Relaxed structures from a DFT study of NH3 adsorbed on fluorinated anatase TiO2(001), with 4.7 terminal F per nm²

They can include metastable forms and reference structures, such as a clean host or a free molecule. Learned potentials proposed many of the starting structures, and made any amorphous part.

A slab (F12H3NO66Ti36), relaxed in r2SCAN+rVV10 with the first 57 atoms held:
118
Lattice="11.3252 0 0 0 11.3252 0 0 0 27" pbc="T T F"
F 3.768 4.335 5.008
F 7.544 4.325 5
F 11.319 4.337 5.009
F 3.769 6.906 5.009
F 7.546 6.896 5.016
F 11.319 6.907 5.008
O 3.77 1.609 5.82
O 7.545 1.607 5.821
O 11.318 1.609 5.819
O 3.769 9.633 5.819
O 7.543 9.63 5.817
O 11.322 9.633 5.818
Ti 3.769 3.296 6.407
Ti 7.545 3.295 6.405
Ti 11.319 3.296 6.407
Ti 3.769 7.946 6.407
Ti 7.545 7.944 6.408
Ti 11.32 7.946 6.406
Ti 3.769 11.283 6.59
Ti 7.544 11.28 6.59
Ti 11.319 11.283 6.589
O 1.882 3.5 6.858
O 5.658 3.503 6.857
O 9.432 3.503 6.857
O 1.882 7.74 6.858
O 5.657 7.74 6.858
O 9.433 7.743 6.859
O 1.882 11.284 6.949
O 5.657 11.283 6.949
O 9.432 11.28 6.949
O 3.77 3.715 8.383
O 7.545 3.715 8.383
O 11.32 3.714 8.383
O 3.77 7.529 8.384
O 7.545 7.529 8.384
O 11.32 7.528 8.384
O 3.769 11.283 8.504
O 7.545 11.282 8.504
O 11.319 11.285 8.504
Ti 1.884 3.74 8.813
Ti 5.659 3.74 8.813
Ti 9.433 3.74 8.813
Ti 1.882 7.504 8.814
Ti 5.657 7.505 8.814
Ti 9.433 7.505 8.814
Ti 1.882 11.285 8.899
Ti 5.657 11.286 8.899
Ti 9.432 11.286 8.899
O 1.883 5.622 9.229
O 5.657 5.622 9.229
O 9.433 5.622 9.229
O 1.882 1.847 9.27
O 5.657 1.847 9.27
O 9.431 1.847 9.27
O 1.881 9.396 9.271
O 5.657 9.396 9.271
O 9.433 9.396 9.272
O 1.834 3.742 10.799
O 5.703 3.738 10.797
O 9.435 3.741 10.81
O 1.881 7.495 10.846
O 5.655 7.496 10.846
O 9.434 7.502 10.848
O 1.871 11.293 10.859
O 5.663 11.292 10.858
O 9.434 11.288 10.854
Ti 1.878 1.864 11.195
Ti 5.656 1.863 11.195
Ti 9.432 1.868 11.194
Ti 1.874 5.622 11.259
Ti 5.667 5.621 11.253
Ti 9.433 5.634 11.259
Ti 1.907 9.37 11.291
Ti 5.625 9.37 11.29
Ti 9.434 9.381 11.284
O 7.547 1.839 11.591
O 11.315 1.847 11.593
O 3.768 1.904 11.583
O 3.768 5.506 11.628
O 7.562 5.573 11.685
O 11.309 5.577 11.703
O 7.544 9.414 11.714
O 11.318 9.414 11.715
O 3.767 9.456 11.662
O 1.877 1.912 13.153
O 5.658 1.91 13.152
O 9.431 1.868 13.155
O 1.874 5.494 13.239
O 5.676 5.48 13.203
O 9.432 9.616 13.244
O 9.426 5.502 13.258
O 5.652 9.545 13.254
O 1.881 9.555 13.255
Ti 7.542 1.849 13.49
Ti 3.767 1.925 13.482
Ti 11.319 1.863 13.495
F 3.745 7.428 13.529
Ti 3.771 5.443 13.607
Ti 7.553 5.212 13.668
Ti 11.313 5.225 13.683
Ti 0 9.829 13.677
Ti 7.536 9.817 13.668
Ti 3.766 9.7 13.75
O 3.768 0.157 14.061
O 3.764 3.676 14.118
O 0.013 0.204 14.247
O 7.521 0.191 14.245
O 7.556 3.532 14.237
O 11.304 3.539 14.251
F 0.037 6.21 15.135
F 7.559 8.761 15.068
F 11.302 8.808 15.099
F 7.384 6.156 15.158
F 3.775 9.129 15.444
N 4.189 6.051 15.671
H 5.203 6.133 15.76
H 3.813 6.987 15.824
H 3.862 5.429 16.401
